Relaxed structures: amorphous SiO2/HfO2 with an oxide layer of 50% Mg and 50% Ta

Each slab has the added oxide between SiO2 below and HfO2 above. Learned potentials melted, quenched and relaxed it. DFT then relaxed only its middle, for up to 12 steps.

A slab (Hf24Mg4O110Si24Ta4), relaxed in r2SCAN:
166
Lattice="10.5 0 0 0 10.5 0 0 0 29" pbc="T T F"
O 7.79 6.24 5.318
O 10.41 6.859 5.308
O 4.939 6.402 5.37
O 6.233 4.165 5.543
O 9.533 4.225 5.649
O 2.525 7.428 5.693
O 0.733 9.463 5.68
O 2.498 0.951 5.858
O 7.831 2.153 5.94
Si 6.339 5.727 5.873
Si 9.263 5.832 5.901
O 10.414 1.648 5.965
Si 0.988 7.881 6.029
O 5.089 1.95 6.102
Si 1.001 0.464 6.306
Si 6.422 2.822 6.411
Si 9.294 2.764 6.374
Si 3.802 6.824 6.485
Si 3.625 1.691 6.77
O 2.949 3.075 7.257
O 3.467 5.588 7.518
O 6.349 5.993 7.48
O 9.305 6.053 7.525
O 4.55 7.909 7.45
O 0.857 7.606 7.631
O 0.977 0.293 7.912
O 1.061 4.887 7.868
O 3.947 0.714 8.003
O 9.174 3.035 7.998
O 6.599 3.22 7.998
O 7.126 8.416 7.955
Si 2.572 4.368 8.131
Si 5.906 7.375 8.185
Si 0.24 6.236 8.261
O 9.079 9.995 8.643
O 6.504 0.295 8.748
Si 7.905 3.385 8.975
Si 7.565 9.588 8.974
Si 4.987 0.601 9.237
Si 0.038 10.409 9.19
O 2.716 4.285 9.742
O 8.096 4.83 9.718
O 5.654 7.055 9.72
O 0.422 6.576 9.873
O 0.005 1.25 10.086
O 5.064 1.993 10.071
O 7.726 2.321 10.175
O 0.258 9.182 10.248
O 4.618 9.79 10.151
O 2.397 0.394 10.509
O 7.332 8.943 10.509
Si 0.928 7.825 10.827
O 2.525 8.228 10.83
Si 6.344 7.737 11
Si 6.334 2.343 11.065
Si 3.297 9.657 11.085
Si 7.544 4.989 11.223
Ta 1.283 1.647 11.447
Si 2.851 4.45 11.363
O 6.322 3.959 11.476
O 0.07 3.131 11.729
O 4.1 5.416 11.697
O 7.256 6.529 11.661
O 2.74 2.882 11.85
O 5.168 7.87 12.094
O 6.369 1.34 12.242
O 1.682 5.207 12.243
O 8.612 4.763 12.445
O 0.458 7.637 12.408
O 3.565 10.064 12.643
Si 4.457 6.561 12.836
O 0.967 0.516 12.898
Si 9.699 3.641 12.939
O 3.038 7.154 13.413
Mg 10.445 9.305 13.369
O 8.867 2.39 13.562
Mg 5.726 0.518 13.745
Ta 1.487 6.193 13.872
Mg 7.209 5.703 13.962
O 5.349 5.926 13.964
O 0.075 4.428 14.083
Hf 2.594 0.054 14.326
O 6.427 9.322 14.335
O 1.443 9.034 14.806
O 9.203 9.159 14.848
Si 8.048 2.617 14.966
O 6.688 1.821 15.111
O 7.957 4.255 15.101
O 4.293 0.561 15.162
O 1.649 1.565 15.325
O 2.48 5.508 15.306
O 0.128 6.617 15.405
O 7.64 6.858 15.456
Ta 7.486 8.847 15.702
Hf 9.844 4.771 16.019
O 9.246 2.417 16.09
Hf 0.125 8.559 16.372
Ta 0.492 1.734 16.721
Hf 5.586 0.849 16.78
O 7.269 10.347 16.837
O 10.438 0.004 16.959
O 0.612 3.711 17.121
Hf 3.36 5.509 17.172
O 6.04 8.04 17.188
Hf 6.952 6.308 17.299
O 8.902 8.189 17.368
O 3.312 3.643 17.605
O 5.404 5.116 17.589
O 8.669 5.115 17.563
O 1.436 8.487 17.859
O 4.535 10.159 17.908
O 5.8 2.202 18.137
O 1.745 5.622 18.396
O 1.417 1.647 18.457
O 3.766 7.042 18.617
Hf 5.012 8.671 19.039
Hf 1.703 3.614 19.057
Hf 5.239 3.694 19.14
O 7.47 6.796 19.182
Mg 1.583 10.341 19.239
Hf 1.773 7.405 19.446
Hf 8.722 8.493 19.397
Hf 8.835 5.282 19.559
O 10.14 6.856 19.587
O 6.882 9.3 19.815
O 10.413 4.094 19.873
O 6.998 4.283 19.862
O 3.137 9.201 19.896
O 10.422 9.495 19.888
O 3.429 4.1 19.973
O 1.654 2.8 21.522
O 5.152 2.799 21.522
O 8.652 2.799 21.523
O 1.65 8.049 21.523
O 5.153 8.049 21.526
O 8.652 8.05 21.526
O 1.654 0.075 21.718
O 5.155 0.074 21.718
O 8.652 0.073 21.723
O 1.656 5.325 21.715
O 5.152 5.324 21.719
O 8.653 5.323 21.722
Hf 3.403 4.21 22.007
Hf 6.902 4.211 22.007
Hf 10.404 4.211 22.006
Hf 3.403 9.461 22.007
Hf 6.903 9.46 22.012
Hf 10.403 9.46 22.01
Hf 1.654 1.547 23.105
Hf 5.154 1.545 23.106
Hf 8.653 1.546 23.107
Hf 1.655 6.795 23.105
Hf 5.153 6.795 23.108
Hf 8.654 6.795 23.108
O 3.404 0.398 23.532
O 6.902 0.398 23.537
O 10.404 0.398 23.532
O 3.403 2.838 23.479
O 6.899 2.837 23.478
O 10.404 2.837 23.476
O 3.404 5.648 23.534
O 6.901 5.649 23.532
O 10.406 5.645 23.531
O 3.399 8.089 23.477
O 6.902 8.088 23.483
O 10.403 8.085 23.48

A slab (Hf24Mg4O110Si24Ta4), relaxed in r2SCAN:
166
Lattice="10.5 0 0 0 10.5 0 0 0 29" pbc="T T F"
O 7.074 5.351 5.317
O 8.519 3.264 5.388
O 4.987 6.878 5.477
O 9.658 9.838 5.509
O 0.181 1.954 5.657
O 0.359 4.674 5.669
O 2.232 6.563 5.747
O 10.15 7.222 5.68
O 5.812 2.971 5.755
O 3.707 4.437 5.792
O 7.643 7.976 5.758
Si 7.146 3.866 5.986
Si 6.57 6.749 5.968
Si 9.993 3.36 6.08
Si 3.713 6.039 6.14
Si 0.732 6.16 6.249
Si 9.18 8.419 6.185
Si 0.029 0.477 6.308
O 3.584 1.677 6.4
Si 4.358 3.107 6.489
O 1.559 10.446 6.517
Si 2.772 0.63 7.359
O 7.267 3.893 7.61
O 6.54 6.491 7.556
O 9.819 3.483 7.691
O 3.912 6.239 7.744
O 9.779 0.637 7.753
O 9.44 8.628 7.804
O 0.684 6.24 7.879
O 3.672 9.899 7.96
O 4.418 3.445 8.059
O 2.139 1.494 8.587
Si 8.556 4.02 8.565
Si 5.299 6.483 8.568
Si 9.726 9.904 8.829
O 8.817 5.601 8.888
Si 10.162 6.566 9.206
O 5.203 7.979 9.233
Si 3.982 9.077 9.362
Si 4.511 3.831 9.637
O 5.452 5.213 9.599
O 0.694 10.04 9.561
O 8.376 2.942 9.786
O 8.645 0.143 9.922
Si 1.371 0.978 9.9
O 9.472 7.918 9.908
O 2.672 8.346 9.947
O 4.907 2.365 10.324
O 0.864 6.253 10.27
O 4.609 10.212 10.354
O 0.172 1.882 10.482
O 3.212 4.247 10.503
Si 9.039 1.698 10.586
Mg 8.067 8.867 10.819
Si 1.868 7.323 10.981
O 2.515 1.105 11.097
Si 4.22 1.108 11.088
O 3.067 6.558 11.728
Si 3.327 4.964 12.018
O 0.922 8.158 11.985
O 8.716 1.69 12.146
O 8.845 9.134 12.444
O 9.237 6.564 12.471
O 4.639 0.985 12.621
O 4.708 4.64 12.706
Si 9.953 8.036 12.695
Mg 1.455 1.649 12.844
O 8.402 4.112 12.778
O 2.086 4.462 12.936
Si 9.112 2.754 13.373
O 0.678 0.06 13.526
Si 8.592 5.52 13.523
O 0.198 2.876 13.61
O 2.88 2.149 14.13
Si 4.366 1.471 14.167
O 7.194 6.033 14.22
O 10.315 8.075 14.297
Mg 5.203 4.444 14.544
O 5.575 2.406 14.66
O 8.379 2.366 14.744
Ta 1.98 3.957 14.839
O 9.549 5.291 14.791
O 4.337 0.113 15.106
Ta 0.156 9.943 15.141
O 1.709 5.929 15.257
O 4.876 6.379 15.324
O 3.58 4.107 15.747
O 8.897 10.259 15.733
Hf 10.424 6.672 15.851
Ta 6.566 6.887 15.864
O 6.15 8.712 15.868
Mg 3.189 6.833 16.137
Hf 7.104 2.384 16.206
O 1.231 0.439 16.297
O 0.908 3.594 16.327
O 8.475 7.517 16.427
O 0.84 8.454 16.441
O 6.265 4.109 16.588
Ta 4.867 9.949 16.79
O 5.756 1.17 17.089
O 3.487 8.582 17.084
Hf 8.365 9.303 17.436
O 10.478 5.936 17.749
O 6.229 6.372 17.695
O 3.428 0.385 17.889
O 3.167 5.829 17.866
Hf 1.682 9.713 17.867
O 8.155 1.815 17.965
Hf 4.783 4.417 18.054
Hf 1.277 4.327 18.158
O 6.506 9.683 18.175
O 10.088 10.085 18.21
O 3.01 3.334 18.517
O 0.123 3.078 19.034
O 5.327 2.758 19.131
O 8.451 8.05 19.113
Hf 6.578 1.113 19.215
O 1.477 8.123 19.232
Hf 9.955 1.277 19.322
Hf 3.397 1.609 19.471
Hf 10.004 6.784 19.51
Hf 3.151 7.02 19.506
Hf 6.576 7.108 19.53
O 1.491 0.586 19.678
O 4.837 8.033 19.654
O 4.972 5.462 19.839
O 1.376 5.555 19.943
O 4.871 0.342 20.011
O 8.298 0.35 20.023
O 8.399 5.673 19.957
O 3.138 1.469 21.571
O 6.643 1.466 21.571
O 10.141 1.469 21.574
O 3.138 6.72 21.573
O 6.643 6.716 21.568
O 10.144 6.717 21.568
O 3.141 4.19 21.768
O 6.641 4.189 21.761
O 10.142 4.189 21.77
O 3.14 9.442 21.77
O 6.642 9.438 21.764
O 10.14 9.44 21.765
Hf 1.389 0.056 22.057
Hf 4.892 0.054 22.053
Hf 8.392 0.056 22.055
Hf 1.392 5.306 22.056
Hf 4.891 5.304 22.052
Hf 8.392 5.303 22.051
Hf 3.141 2.718 23.157
Hf 6.641 2.718 23.154
Hf 10.141 2.718 23.16
Hf 3.14 7.968 23.158
Hf 6.642 7.966 23.154
Hf 10.14 7.967 23.154
O 1.391 1.423 23.532
O 4.891 1.421 23.526
O 8.392 1.423 23.53
O 1.389 6.673 23.531
O 4.893 6.671 23.527
O 8.392 6.672 23.524
O 1.392 3.866 23.584
O 4.892 3.863 23.579
O 8.387 3.866 23.581
O 1.388 9.116 23.582
O 4.892 9.113 23.581
O 8.39 9.114 23.581

A slab (Hf24Mg4O110Si24Ta4), relaxed in r2SCAN:
166
Lattice="10.5 0 0 0 10.5 0 0 0 29" pbc="T T F"
O 1.726 0.815 5.357
O 8.563 4.352 5.41
O 8.873 7.211 5.49
O 9.904 9.843 5.478
O 4.494 1.259 5.556
O 7.326 1.817 5.681
O 9.898 2.016 5.715
O 2.766 3.223 5.738
Si 0.227 0.651 6.019
Si 2.967 1.622 6.049
O 5.592 3.574 5.962
O 6.58 5.995 6.019
Si 8.563 2.838 6.096
Si 8.208 5.837 6.066
Si 5.797 2.002 6.223
O 1.761 5.754 6.243
Si 9.53 8.482 6.306
Si 2.728 4.519 6.692
Si 5.654 4.928 6.827
O 0.451 7.987 6.859
O 4.114 5.325 6.953
Si 1.43 6.865 7.394
O 8.553 8.902 7.519
O 0.432 0.506 7.635
O 2.876 1.287 7.643
O 8.64 5.703 7.637
O 8.455 3.114 7.71
O 5.712 1.647 7.794
O 2.737 7.598 8.024
O 2.188 3.916 8.107
O 6.353 4.644 8.274
Si 7.969 4.474 8.484
Si 1.719 0.686 8.618
O 0.811 6.047 8.646
O 6.681 10.021 8.937
Si 8.082 9.222 9.016
Si 6.295 1.042 9.153
O 2.462 9.89 9.197
Si 1.735 4.896 9.345
Si 2.756 8.335 9.525
O 7.628 1.788 9.662
O 1.214 1.549 9.876
O 9.216 10.082 9.86
O 3.039 5.458 10.019
O 8.25 4.274 10.063
O 7.949 8.127 10.242
O 4.163 8.109 10.327
O 5.244 1.194 10.386
O 0.78 4.072 10.367
O 1.601 8.014 10.628
Si 8.168 2.802 10.77
Si 0.673 2.59 10.961
Mg 4.346 4.894 11.166
Si 8.796 9.221 11.209
O 9.601 2.388 11.389
Si 5.499 1.844 11.829
O 5.551 6.255 11.803
Si 4.655 7.644 11.813
O 6.931 2.739 11.883
O 4.294 2.984 11.939
O 9.983 8.612 12.033
Si 1.034 8.248 12.131
O 7.895 10.068 12.214
O 1.641 2.42 12.271
O 5.404 8.793 12.6
O 2.795 4.749 12.685
O 0.926 6.753 12.822
O 3.423 7.187 12.789
Si 2.915 3.151 12.907
O 1.776 9.35 13.068
O 5.632 1.029 13.178
Si 2.314 6.166 13.344
Mg 6.673 6.122 13.412
O 7.814 4.543 13.687
Hf 6.718 9.72 13.753
Mg 7.127 2.43 14.036
O 7.61 7.741 14.188
O 3.343 2.797 14.378
O 0.002 4.27 14.829
O 7.576 0.635 14.927
O 0.929 1.39 14.927
Si 8.867 4.477 14.899
O 2.257 5.981 14.935
Hf 1.789 10.01 14.972
O 5.577 6.299 15.248
O 0.033 9.275 15.267
O 8.582 2.959 15.492
O 5.87 8.949 15.636
O 5.895 2.472 15.706
O 3.135 8.399 15.711
O 3.616 0.613 15.875
O 8.565 5.71 15.957
Ta 7.053 7.47 15.996
Ta 0.164 2.54 16.169
Ta 4.102 2.521 16.153
Mg 0.692 5.671 16.237
Hf 3.774 6.424 16.262
O 3.953 4.396 16.555
Hf 7.551 1.437 16.743
O 8.281 8.69 16.839
Hf 4.309 9.525 16.898
O 9.582 1.199 17.026
O 1.935 2.794 16.984
Ta 10.148 9.093 17.141
O 1.589 9.983 17.215
O 10.221 4.144 17.387
O 0.251 7.348 17.364
O 6.191 0.139 17.554
O 2.203 5.809 17.66
O 7.004 6.402 17.726
O 4.666 7.516 17.781
O 7.361 3.192 17.956
Hf 8.494 4.981 18.081
O 4.41 2.49 18.173
Hf 2.792 3.997 18.499
O 3.908 9.999 18.848
O 10.184 9.757 18.888
O 4.537 4.897 19.239
O 9.533 6.019 19.308
Hf 0.89 6.616 19.329
Hf 5.769 6.603 19.34
Hf 1.642 10.256 19.252
Hf 5.918 3.265 19.395
Hf 5.77 10.223 19.498
O 7.053 4.974 19.827
O 6.6 8.442 19.796
O 6.715 1.45 19.908
O 2.026 1.55 19.852
O 1.786 4.921 19.929
O 1.88 8.307 19.883
O 0.562 3.206 21.537
O 5.812 3.206 21.543
O 0.56 6.708 21.538
O 5.81 6.709 21.543
O 0.559 10.206 21.538
O 5.809 10.207 21.544
O 3.091 3.207 21.736
O 8.339 3.208 21.74
O 3.089 6.707 21.737
O 8.337 6.71 21.741
O 3.087 10.208 21.737
O 8.337 10.208 21.74
Hf 1.977 1.458 22.021
Hf 7.226 1.458 22.029
Hf 1.978 4.956 22.021
Hf 7.227 4.958 22.027
Hf 1.976 8.457 22.021
Hf 7.224 8.459 22.03
Hf 4.562 3.206 23.127
Hf 9.815 3.207 23.125
Hf 4.56 6.706 23.127
Hf 9.813 6.708 23.124
Hf 4.559 10.207 23.128
Hf 9.813 10.207 23.125
O 0.608 1.458 23.492
O 5.857 1.457 23.5
O 0.609 4.955 23.492
O 5.857 4.957 23.497
O 0.608 8.458 23.495
O 3.415 8.457 23.549
O 5.856 8.457 23.502
O 3.415 1.458 23.55
O 8.668 1.458 23.553
O 3.416 4.957 23.551
O 8.669 4.96 23.552
O 8.668 8.459 23.553

A slab (Hf24Mg4O110Si24Ta4), relaxed in r2SCAN:
166
Lattice="10.5 0 0 0 10.5 0 0 0 29" pbc="T T F"
O 9.453 1.031 5.408
O 2.692 1.472 5.42
O 0.976 9.902 5.4
O 3.265 4.152 5.643
O 9.105 8.671 5.606
O 3.424 9.337 5.593
O 4.354 6.725 5.666
O 8.498 3.562 5.789
Si 9.963 10.041 5.919
O 0.69 3.065 6.038
Si 2.359 10.477 6.015
O 5.934 4.643 6.078
O 8.193 6.123 6.133
Si 9.647 2.476 6.203
Si 2.338 2.895 6.17
Si 4.397 5.188 6.281
Si 4.208 8.184 6.413
Si 7.524 4.675 6.518
Si 8.807 7.499 6.739
O 5.645 8.907 6.691
O 9.979 10.101 7.541
O 2.252 0.192 7.647
O 10.143 7.243 7.603
O 2.799 2.696 7.727
O 9.347 2.107 7.766
O 3.961 5.355 7.849
O 3.351 7.867 7.766
O 7.769 8.031 7.846
O 7.481 0.161 7.893
Si 6.704 9.219 7.876
O 7.533 4.379 8.104
Si 9.003 0.622 8.323
Si 2.952 1.328 8.591
Si 3.072 6.487 8.601
O 1.5 6.109 8.735
O 4.458 0.77 8.855
Si 0.17 6.972 9.105
O 5.909 9.161 9.275
Si 7.135 4.447 9.663
O 9.264 0.259 9.876
O 6.823 6.038 9.902
O 0.203 8.409 9.91
O 2.147 1.519 9.969
O 5.946 3.403 10.031
O 3.751 6.812 10.037
Si 5.071 10.315 10.036
O 9.863 5.984 10.087
O 8.153 8.428 10.534
Si 9.513 9.314 10.589
O 8.347 4.065 10.695
O 6.005 0.824 10.912
O 4.034 9.39 10.913
Si 7.237 7.178 10.983
Si 4.274 7.787 11.206
Si 5.577 2.374 11.255
Si 2.395 2.334 11.368
O 1.931 3.834 11.431
Si 9.229 5.24 11.381
O 4.017 2.295 11.578
O 5.859 7.675 11.621
O 8.18 6.379 12.076
O 9.81 9.675 12.13
O 3.588 7.169 12.526
O 1.698 1.436 12.561
O 6.341 2.903 12.574
O 10.083 4.972 12.686
Mg 1.47 4.729 13.006
Si 9.718 9.853 13.716
Mg 9.483 6.569 13.849
O 0.804 7.193 13.795
Si 6.176 3.495 14.066
O 5.322 4.856 14.129
O 0.841 9.775 14.215
O 9.242 0.767 14.313
Hf 4.204 6.638 14.265
O 8.886 8.589 14.338
Ta 1.68 1.249 14.464
O 1.447 3.185 14.649
O 7.762 3.625 14.611
O 2.624 5.4 14.629
O 3.32 0.68 14.783
O 5.74 7.806 14.827
Si 1.442 8.247 14.781
O 3.048 8.268 14.957
O 5.893 2.219 15.081
O 8.064 6.339 15.274
Ta 7.334 8.275 15.619
O 7.095 10.138 15.629
Hf 7.852 1.564 15.654
O 10.292 5.287 15.834
Ta 1.565 4.654 16.01
Mg 4.268 9.935 16.104
Ta 8.319 4.67 16.198
O 0.97 1.002 16.305
O 0.79 8.255 16.289
O 9.261 2.966 16.578
O 6.381 4.324 16.868
Mg 5.3 2.501 16.986
O 2.308 3.34 17.2
O 2.347 5.949 17.245
O 4.191 0.972 17.39
O 7.425 7.928 17.425
O 4.548 8.513 17.391
O 7.081 1.603 17.517
Hf 0.694 9.912 17.584
O 9.656 0.695 18.047
O 8.285 5.164 18.05
Hf 0.606 2.373 18.119
Hf 0.772 6.955 18.301
O 9.897 8.591 18.341
O 0.506 4.634 18.379
O 1.957 8.602 18.599
O 1.678 0.71 18.819
O 4.585 3.339 18.834
Hf 6.157 4.802 18.829
Hf 2.885 4.672 18.994
O 4.524 5.985 19.02
Hf 3.87 8.141 19.082
Hf 3.599 1.257 19.209
Hf 8.138 1.325 19.187
Hf 8.232 8.064 19.285
O 9.751 2.669 19.575
Hf 9.342 4.648 19.625
O 9.806 6.607 19.714
O 7.5 9.948 19.738
O 4.223 9.991 19.747
O 2.029 2.96 19.766
O 7.217 3.225 19.771
O 2.011 6.382 19.803
O 7.053 6.441 19.834
O 3.144 1.232 21.43
O 8.395 1.231 21.432
O 3.144 4.726 21.428
O 8.393 4.728 21.433
O 3.142 8.231 21.426
O 8.391 8.229 21.431
O 0.616 1.234 21.627
O 5.866 1.227 21.62
O 0.614 4.73 21.624
O 5.865 4.724 21.625
O 0.614 8.231 21.626
O 5.864 8.225 21.622
Hf 1.733 2.982 21.915
Hf 6.983 2.976 21.913
Hf 1.728 6.48 21.91
Hf 6.979 6.476 21.914
Hf 1.73 9.982 21.912
Hf 6.981 9.977 21.913
Hf 4.398 1.226 23.014
Hf 9.647 1.231 23.017
Hf 4.395 4.723 23.014
Hf 9.646 4.728 23.017
Hf 4.393 8.225 23.011
Hf 9.643 8.229 23.016
O 0.295 2.982 23.443
O 3.103 2.98 23.39
O 5.545 2.972 23.439
O 8.352 2.979 23.39
O 0.291 6.478 23.439
O 3.099 6.481 23.381
O 5.54 6.474 23.438
O 8.348 6.482 23.389
O 0.291 9.981 23.438
O 3.1 9.977 23.385
O 5.542 9.976 23.435
O 8.349 9.979 23.388

A slab (Hf24Mg4O110Si24Ta4), relaxed in r2SCAN:
166
Lattice="10.5 0 0 0 10.5 0 0 0 29" pbc="T T F"
O 9.097 1.572 5.239
O 8.231 4.339 5.328
O 7.171 6.848 5.329
O 8.261 9.441 5.385
O 0.413 10.182 5.628
Si 9.341 0.075 5.89
Si 8.939 3.014 6.031
O 5.529 4.785 6
Si 7.1 5.345 6.01
Si 7.196 8.347 6.017
O 5.653 8.899 6.035
O 3.192 10.084 5.98
O 5.599 0.946 6.214
O 10.487 3.394 6.542
O 2.897 3.779 6.452
Si 4.717 10.113 6.6
Si 1.708 10.411 6.612
O 1.726 1.472 7.051
O 7.702 2.66 7.055
Si 1.526 3.075 7.116
Si 4.393 4.19 7.058
Si 6.295 1.896 7.352
O 9.164 0.213 7.508
O 7.702 8.119 7.547
O 7.541 5.536 7.569
O 5.116 2.912 7.754
O 1.435 9.415 7.869
O 4.487 10.1 8.209
O 4.138 5.215 8.291
O 6.744 0.899 8.543
Si 7.386 6.855 8.513
O 1.603 3.578 8.649
Si 8.28 0.438 8.828
O 5.848 6.997 9.012
O 3.29 8.081 9.232
Si 1.891 8.972 9.337
Si 4.886 5.838 9.6
Si 4.126 9.477 9.618
O 8.465 6.645 9.674
O 7.955 9.551 9.697
O 8.971 1.406 9.93
Si 1.131 4.043 10.118
O 10.06 4.494 10.129
O 0.682 8.284 10.114
O 2.718 10.174 10.141
O 5.724 4.649 10.264
O 1.979 5.425 10.329
O 5.37 9.492 10.62
Si 9.121 5.656 10.78
O 6.926 2.643 11.025
O 4.237 6.507 11.013
Si 6.996 9.477 10.999
Si 8.188 1.714 11.34
O 1.588 3.044 11.298
Si 6.582 4.128 11.536
Si 2.792 5.976 11.591
O 7.942 5.01 11.652
Si 0.543 7.8 11.664
O 10.008 6.579 11.761
O 7.472 0.31 11.879
O 7.061 8.348 12.107
O 1.995 7.243 12.192
O 9.099 2.321 12.473
O 0.063 9.054 12.535
O 3.084 4.83 12.68
Mg 5.261 7.893 12.719
O 3.43 1.479 12.982
O 5.886 4.161 12.97
Ta 2.401 3.099 13.128
O 2.406 9.606 13.459
O 5.078 9.776 13.541
Si 3.675 0.066 13.788
O 0.667 3.523 13.815
Mg 7.218 9.943 13.755
Si 0.831 9.627 13.871
O 0.324 0.64 14.137
O 5.517 6.805 14.296
Hf 9.582 2.105 14.385
O 7.87 0.984 14.843
Hf 6.161 4.948 14.82
O 2.904 3.369 14.962
O 7.93 8.574 14.995
O 0.453 8.659 15.08
O 3.446 0.418 15.365
O 7.581 3.348 15.438
O 10.109 5.679 15.643
Hf 1.242 4.461 15.7
O 7.517 6.11 15.758
O 2.322 6.172 15.802
Hf 9.485 7.558 15.9
Hf 6.266 7.874 15.941
Si 7.133 1.838 16.088
O 10.228 2.933 16.122
O 4.153 8.362 16.092
O 5.527 1.77 16.238
O 4.984 4.726 16.36
Mg 8.649 4.631 16.624
O 6.148 9.784 16.765
Mg 3.988 2.978 16.92
Ta 4.382 10.369 16.895
Ta 2.709 7.476 17.081
O 7.935 1.457 17.456
O 1.837 3.766 17.513
O 0.857 7.705 17.521
O 8.719 7.739 17.697
O 0.853 0.701 17.921
O 6.162 7.309 17.879
O 7.151 4.412 17.998
O 3.767 1.245 18.103
Hf 0.07 2.494 18.149
O 3.127 9.359 18.074
O 9.773 4.379 18.277
Hf 5.416 5.365 18.305
O 3.418 6.343 18.352
O 4.184 3.943 18.933
Hf 2.204 0.386 19.246
Hf 10.46 7.727 19.347
Hf 2.344 4.453 19.418
Ta 7.495 7.802 19.369
Hf 7.704 0.852 19.454
O 9.21 2.253 19.642
Hf 8.274 4.243 19.587
O 8.947 9.129 19.655
O 1.458 2.562 19.779
O 8.883 6.373 19.781
O 6.502 9.475 19.822
O 6.645 2.413 19.922
O 1.13 6.016 19.906
O 1.127 9.336 19.944
O 6.397 6.039 19.971
O 2.425 0.723 21.555
O 7.678 0.731 21.562
O 2.428 4.227 21.556
O 7.678 4.221 21.561
O 2.427 7.725 21.56
O 7.677 7.725 21.561
O 5.15 0.727 21.751
O 10.399 0.725 21.75
O 5.15 4.225 21.754
O 10.4 4.227 21.753
O 5.151 7.725 21.755
O 10.399 7.726 21.754
Hf 1.014 2.476 22.037
Hf 6.267 2.476 22.047
Hf 1.015 5.977 22.042
Hf 6.264 5.974 22.044
Hf 1.015 9.476 22.041
Hf 6.264 9.477 22.042
Hf 3.678 0.724 23.14
Hf 8.93 0.725 23.145
Hf 3.678 4.223 23.143
Hf 8.93 4.224 23.146
Hf 3.679 7.724 23.144
Hf 8.929 7.725 23.145
O 2.384 2.476 23.51
O 7.635 2.478 23.524
O 2.384 5.976 23.517
O 7.635 5.977 23.517
O 2.384 9.479 23.515
O 7.634 9.479 23.515
O 4.825 2.473 23.569
O 10.078 2.474 23.566
O 4.826 5.974 23.569
O 10.076 5.975 23.568
O 4.825 9.475 23.566
O 10.076 9.476 23.568
